Relaxed surfaces of VSiP2O9 (P4/ncc)

Miller indices refer to the conventional cell with roughly a = 8.7 Å, c = 8.2 Å. A slab's termination, or an adsorbate's site, needn't be the most stable one. Unless it was free, the lattice is the bulk crystal's, which may come from another functional.

A (100) slab (36 O, 8 P, 4 Si and 4 V atoms), relaxed in r2SCAN+U with the first 32 atoms held:
52
Lattice="8.1468 0 0 0 8.7372 0 0 0 24.846" pbc="T T F"
Si 0 2.184 8.987
Si 4.073 2.184 8.987
V 1.175 6.553 8.987
O 3.654 6.553 8.987
V 5.248 6.553 8.987
O 7.728 6.553 8.987
O 7.238 0.955 9.506
O 3.165 3.413 9.506
O 4.982 1.665 10.217
O 0.909 2.703 10.217
O 1.548 5.143 10.331
O 5.621 7.963 10.331
O 5.621 5.209 10.397
O 1.548 7.897 10.397
P 6.11 0.617 10.555
P 2.037 3.752 10.555
P 6.11 4.985 11.788
P 2.037 8.121 11.788
O 6.599 0.841 11.946
O 2.526 3.528 11.946
O 2.526 0.774 12.012
O 6.599 3.594 12.012
O 7.238 6.034 12.127
O 3.165 7.072 12.127
O 4.982 5.324 12.837
O 0.909 7.782 12.837
O 0.419 2.184 13.356
V 2.898 2.184 13.356
O 4.492 2.184 13.356
V 6.972 2.184 13.356
Si 0 6.553 13.356
Si 4.073 6.553 13.356
O 2.566 0.816 6.043
O 6.638 3.553 6.042
P 2.088 0.567 7.385
P 6.161 3.802 7.385
O 5.704 5.239 7.714
O 1.63 7.867 7.714
O 0.91 1.563 7.82
O 4.983 2.807 7.82
O 3.192 0.922 8.517
O 7.265 3.446 8.517
O 0.88 5.291 13.83
O 4.954 7.817 13.824
O 3.163 5.931 14.523
O 7.236 7.177 14.522
O 6.514 0.872 14.629
O 2.443 3.498 14.629
P 1.987 4.935 14.96
P 6.058 8.171 14.957
O 1.512 5.183 16.304
O 5.579 7.921 16.299

A (100) slab with OH added as an adsorbate (1 H, 37 O, 8 P, 4 Si and 4 V atoms, net moment 1 μB), relaxed in r2SCAN+U with the first 16 atoms held:
54
Lattice="8.1468 0 0 0 8.7372 0 0 0 24.846" pbc="T T F"
O 2.566 0.816 6.043
O 6.638 3.553 6.042
P 2.088 0.567 7.385
P 6.161 3.802 7.385
O 5.704 5.239 7.714
O 1.63 7.867 7.714
O 0.91 1.563 7.82
O 4.983 2.807 7.82
O 3.192 0.922 8.517
O 7.265 3.446 8.517
Si 0 2.184 8.987
Si 4.073 2.184 8.987
V 1.175 6.553 8.987
O 3.654 6.553 8.987
V 5.248 6.553 8.987
O 7.728 6.553 8.987
O 7.183 0.983 9.493
O 3.119 3.405 9.467
O 1.496 5.078 10.223
O 5.592 8.02 10.246
O 4.937 1.71 10.274
O 0.896 2.64 10.271
O 5.552 5.235 10.42
P 6.073 0.667 10.543
P 2.009 3.71 10.512
O 1.458 7.824 10.457
P 6.025 4.926 11.809
O 6.576 0.866 11.934
O 2.541 3.558 11.907
P 1.92 8.035 11.87
O 6.473 3.499 11.983
O 2.373 0.694 12.161
O 7.172 5.926 12.178
O 3.052 6.987 12.173
O 4.89 5.229 12.85
O 0.783 7.698 12.897
V 2.767 2.287 13.317
O 4.341 2.066 13.428
V 6.898 2.136 13.414
O 0.34 2.207 13.367
Si 8.047 6.448 13.448
Si 3.984 6.466 13.403
O 4.912 7.716 13.818
O 0.852 5.241 13.894
O 6.602 0.674 14.478
O 6.543 3.353 14.64
O 3.117 5.902 14.621
O 7.119 6.984 14.641
O 2.401 3.499 14.692
P 5.994 8.072 14.948
H 5.63 3.367 14.965
P 1.92 4.918 15.05
O 5.477 8.015 16.297
O 1.451 5.171 16.392

A (100) slab with O added as an adsorbate (37 O, 8 P, 4 Si and 4 V atoms), relaxed in r2SCAN+U with the first 16 atoms held:
53
Lattice="8.1468 0 0 0 8.7372 0 0 0 24.846" pbc="T T F"
O 2.566 0.816 6.043
O 6.638 3.553 6.042
P 2.088 0.567 7.385
P 6.161 3.802 7.385
O 5.704 5.239 7.714
O 1.63 7.867 7.714
O 0.91 1.563 7.82
O 4.983 2.807 7.82
O 3.192 0.922 8.517
O 7.265 3.446 8.517
Si 0 2.184 8.987
Si 4.073 2.184 8.987
V 1.175 6.553 8.987
O 3.654 6.553 8.987
V 5.248 6.553 8.987
O 7.728 6.553 8.987
O 7.185 0.979 9.483
O 3.112 3.403 9.463
O 1.503 5.085 10.235
O 5.573 8.021 10.207
O 4.943 1.711 10.273
O 0.89 2.647 10.275
O 5.527 5.247 10.431
P 6.073 0.653 10.526
P 2.009 3.711 10.511
O 1.481 7.872 10.451
P 5.967 4.948 11.835
O 6.584 0.794 11.918
O 2.559 3.556 11.902
P 1.884 8.1 11.881
O 6.37 3.525 12.06
O 2.36 0.753 12.2
O 7.119 5.95 12.199
O 2.98 7.035 12.243
O 4.823 5.28 12.858
O 0.692 7.803 12.85
V 2.834 2.343 13.334
O 4.443 2.145 13.45
Si 3.926 6.494 13.449
Si 8.014 6.523 13.427
V 6.606 2.023 13.453
O 0.27 2.235 13.512
O 0.912 5.382 13.834
O 4.855 7.734 13.875
O 7.693 3.133 14.364
O 2.385 3.551 14.645
O 7.106 7.044 14.641
O 6.393 0.705 14.671
O 3.116 5.933 14.708
P 1.884 4.966 15.036
P 5.91 8.017 15.045
O 1.34 5.149 16.36
O 5.414 7.805 16.383

A (100) slab (36 O, 8 P, 4 Si and 4 V atoms), relaxed in r2SCAN+U with the first 16 atoms held:
52
Lattice="8.1468 0 0 0 8.7372 0 0 0 24.846" pbc="T T F"
O 2.566 0.816 6.043
O 6.638 3.553 6.042
P 2.088 0.567 7.385
P 6.161 3.802 7.385
O 5.704 5.239 7.714
O 1.63 7.867 7.714
O 0.91 1.563 7.82
O 4.983 2.807 7.82
O 3.192 0.922 8.517
O 7.265 3.446 8.517
Si 0 2.184 8.987
Si 4.073 2.184 8.987
V 1.175 6.553 8.987
O 3.654 6.553 8.987
V 5.248 6.553 8.987
O 7.728 6.553 8.987
O 3.103 3.403 9.442
O 7.191 0.978 9.488
O 5.573 8.037 10.228
O 4.959 1.739 10.279
O 0.859 2.707 10.269
O 1.551 5.115 10.265
O 1.393 7.893 10.373
P 6.078 0.67 10.532
P 2.029 3.723 10.521
O 5.524 5.269 10.498
P 1.852 8.233 11.76
O 2.238 0.935 11.907
O 6.591 0.854 11.925
O 2.593 3.502 11.892
P 5.898 5.126 11.946
O 3.023 7.259 12.119
O 6.357 3.737 12.336
O 6.993 6.194 12.273
O 0.743 7.913 12.815
O 4.708 5.459 12.901
V 6.877 2.141 13.359
V 2.178 2.339 13.435
Si 3.854 6.748 13.418
Si 7.933 6.783 13.471
O 0.481 2.097 13.671
O 4.842 7.94 13.814
O 0.64 5.514 13.966
O 3.054 1.38 14.314
O 2.42 3.872 14.454
O 2.899 6.295 14.617
O 7.108 7.509 14.629
O 6.145 1.102 14.691
P 1.824 5.177 15.008
P 5.805 8.362 15.02
O 5.306 8.06 16.341
O 1.406 5.227 16.39

A (100) slab with O2H added as an adsorbate (1 H, 38 O, 8 P, 4 Si and 4 V atoms, net moment 1 μB), relaxed in r2SCAN+U with the first 16 atoms held:
55
Lattice="8.1468 0 0 0 8.7372 0 0 0 24.846" pbc="T T F"
O 2.566 0.816 6.043
O 6.638 3.553 6.042
P 2.088 0.567 7.385
P 6.161 3.802 7.385
O 5.704 5.239 7.714
O 1.63 7.867 7.714
O 0.91 1.563 7.82
O 4.983 2.807 7.82
O 3.192 0.922 8.517
O 7.265 3.446 8.517
Si 0 2.184 8.987
Si 4.073 2.184 8.987
V 1.175 6.553 8.987
O 3.654 6.553 8.987
V 5.248 6.553 8.987
O 7.728 6.553 8.987
O 7.185 0.959 9.439
O 3.113 3.381 9.51
O 5.572 8.022 10.222
O 4.972 1.722 10.267
O 0.865 2.645 10.279
O 1.519 5.074 10.262
O 5.562 5.291 10.435
O 1.414 7.891 10.437
P 6.089 0.655 10.497
P 1.999 3.688 10.561
P 6.015 5.056 11.844
P 1.906 8.156 11.831
O 6.644 0.807 11.88
O 2.498 3.47 11.954
O 2.402 0.821 12.059
O 6.497 3.665 12.089
O 3.021 7.09 12.129
O 7.124 6.105 12.209
O 4.849 5.343 12.853
O 0.784 7.852 12.893
V 6.864 2.103 13.269
O 0.282 2.312 13.408
O 4.472 2.262 13.36
Si 3.954 6.603 13.36
V 2.877 2.243 13.464
Si 8.028 6.627 13.461
O 4.931 7.84 13.694
O 0.805 5.393 13.919
O 2.511 0.821 14.546
O 6.468 0.844 14.61
O 2.473 3.661 14.55
O 3.082 6.086 14.601
O 7.096 7.156 14.672
P 5.91 8.199 14.911
P 1.941 5.039 14.999
O 3.212 1.275 15.685
H 3.847 0.53 15.887
O 5.204 8.059 16.183
O 1.503 5.167 16.371

A (100) slab with O2H added as an adsorbate (1 H, 38 O, 8 P, 4 Si and 4 V atoms, net moment 1 μB), relaxed in r2SCAN+U with the first 16 atoms held:
55
Lattice="8.1468 0 0 0 8.7372 0 0 0 24.846" pbc="T T F"
O 2.566 0.816 6.043
O 6.638 3.553 6.042
P 2.088 0.567 7.385
P 6.161 3.802 7.385
O 5.704 5.239 7.714
O 1.63 7.867 7.714
O 0.91 1.563 7.82
O 4.983 2.807 7.82
O 3.192 0.922 8.517
O 7.265 3.446 8.517
Si 0 2.184 8.987
Si 4.073 2.184 8.987
V 1.175 6.553 8.987
O 3.654 6.553 8.987
V 5.248 6.553 8.987
O 7.728 6.553 8.987
O 3.107 3.407 9.438
O 7.184 0.986 9.503
O 1.498 5.084 10.224
O 4.938 1.725 10.278
O 0.894 2.648 10.27
O 5.59 8.032 10.261
O 5.492 5.213 10.435
O 1.489 7.818 10.435
P 2.014 3.714 10.498
P 6.073 0.681 10.558
P 5.977 4.949 11.832
P 1.932 8.052 11.848
O 6.573 0.898 11.95
O 2.571 3.559 11.881
O 2.412 0.706 12.097
O 6.465 3.545 12.064
O 7.098 6.007 12.131
O 3.038 7.002 12.219
O 0.759 7.766 12.85
O 4.853 5.261 12.886
V 2.785 2.269 13.277
O 0.396 2.115 13.363
O 4.348 2.053 13.424
Si 8.024 6.502 13.366
V 6.948 2.126 13.461
Si 3.954 6.484 13.463
O 0.861 5.274 13.706
O 4.877 7.722 13.913
O 6.562 0.698 14.542
O 2.387 3.526 14.62
O 6.579 3.538 14.554
O 7.142 7.004 14.607
O 3.034 5.945 14.676
P 1.841 4.913 14.923
P 6.012 8.068 14.998
O 7.283 3.104 15.699
H 7.896 3.862 15.905
O 1.143 5.067 16.197
O 5.568 7.948 16.368

A (100) slab (36 O, 8 P, 4 Si and 4 V atoms), relaxed in r2SCAN+U with the first 16 atoms held:
52
Lattice="8.1468 0 0 0 8.7372 0 0 0 24.846" pbc="T T F"
O 2.566 0.816 6.043
O 6.638 3.553 6.042
P 2.088 0.567 7.385
P 6.161 3.802 7.385
O 5.704 5.239 7.714
O 1.63 7.867 7.714
O 0.91 1.563 7.82
O 4.983 2.807 7.82
O 3.192 0.922 8.517
O 7.265 3.446 8.517
Si 0 2.184 8.987
Si 4.073 2.184 8.987
V 1.175 6.553 8.987
O 3.654 6.553 8.987
V 5.248 6.553 8.987
O 7.728 6.553 8.987
O 7.188 0.972 9.475
O 3.114 3.396 9.475
O 1.488 5.077 10.207
O 5.561 8.029 10.207
O 4.959 1.727 10.276
O 0.885 2.642 10.276
P 6.075 0.655 10.513
P 2.001 3.714 10.513
O 5.528 5.254 10.454
O 1.455 7.852 10.455
O 6.601 0.778 11.909
O 2.526 3.59 11.91
P 5.998 5.013 11.862
P 1.924 8.093 11.863
O 2.393 0.753 12.137
O 6.465 3.615 12.137
O 7.125 6.058 12.176
O 3.049 7.046 12.179
O 4.867 5.329 12.902
O 0.791 7.779 12.901
V 6.858 2.03 13.326
V 2.785 2.339 13.327
O 0.3 2.191 13.42
O 4.375 2.18 13.42
Si 8.01 6.562 13.45
Si 3.937 6.543 13.451
O 0.758 5.307 13.902
O 4.828 7.801 13.904
O 3.023 5.972 14.63
O 7.093 7.13 14.628
O 6.418 0.808 14.659
O 2.343 3.558 14.66
P 1.846 4.965 15.043
P 5.919 8.14 15.042
O 1.363 5.177 16.388
O 5.438 7.928 16.388
